Relaxed structures: Pbcn Rh2O3(100) on P63mc ZnO(11-20)

1 cell of Rh2O3(100) on 1 of ZnO(11-20), with [010] along [0001]; the film is strained by +4.0% and +0.5% in the plane and −1.4% along its normal. The learned potential PET-MAD placed the film on the substrate, for up to three pairs of terminations. DFT then relaxed up to 6 Å on each side of the interface, with the rest of the substrate held and the rest of the film rigid, and the same atoms of each slab alone.

The strained slab of Pbcn Rh2O3(100) alone (42 O and 28 Rh atoms), relaxed in r2SCAN+rVV10:
70
Lattice="5.2019 0 0 0 5.5981 0 0 0 38.4" pbc="T T F"
O 2.221 0.748 7.458
O 1.174 3.546 7.458
Rh 0.484 1.684 7.791
Rh 2.91 4.483 7.791
O 4.575 0.082 8.427
O 4.022 2.881 8.427
Rh 3.026 1.3 9.229
Rh 0.369 4.099 9.229
O 1.155 2.089 9.59
O 2.24 4.888 9.59
O 3.77 2.125 10.986
O 4.828 4.924 10.986
Rh 0.39 1.289 11.305
Rh 3.006 4.088 11.306
O 1.974 0.055 12.061
O 1.422 2.854 12.061
Rh 2.999 1.622 12.82
Rh 0.398 4.422 12.821
O 4.844 0.803 13.126
O 3.755 3.606 13.128
O 2.243 0.806 14.559
O 1.156 3.607 14.559
Rh 0.398 1.623 14.864
Rh 2.999 4.425 14.866
O 4.579 0.061 15.628
O 4.019 2.861 15.628
Rh 2.995 1.297 16.391
Rh 0.398 4.097 16.392
O 1.149 2.113 16.699
O 2.242 4.916 16.702
O 3.749 2.112 18.129
O 4.843 4.912 18.13
Rh 0.394 1.294 18.438
Rh 2.998 4.096 18.44
O 1.976 0.061 19.202
O 1.417 2.857 19.203
Rh 2.999 1.622 19.964
Rh 0.398 4.422 19.965
O 4.844 0.803 20.27
O 3.755 3.606 20.272
O 2.243 0.806 21.703
O 1.156 3.607 21.703
Rh 0.398 1.623 22.008
Rh 2.999 4.425 22.01
O 4.579 0.061 22.772
O 4.019 2.861 22.772
Rh 2.995 1.297 23.535
Rh 0.398 4.097 23.536
O 1.149 2.113 23.843
O 2.242 4.916 23.846
O 3.749 2.112 25.274
O 4.843 4.912 25.274
Rh 0.394 1.294 25.582
Rh 2.998 4.096 25.584
O 1.971 0.061 26.345
O 1.422 2.858 26.344
Rh 3.006 1.632 27.101
Rh 0.388 4.431 27.101
O 4.835 0.788 27.419
O 3.76 3.59 27.421
O 2.236 0.83 28.832
O 1.156 3.634 28.831
Rh 0.368 1.621 29.187
Rh 3.023 4.421 29.188
O 4.578 0.048 30.01
O 4.014 2.842 30.006
Rh 2.907 1.242 30.638
Rh 0.481 4.041 30.637
O 1.163 2.171 30.959
O 2.225 4.969 30.961
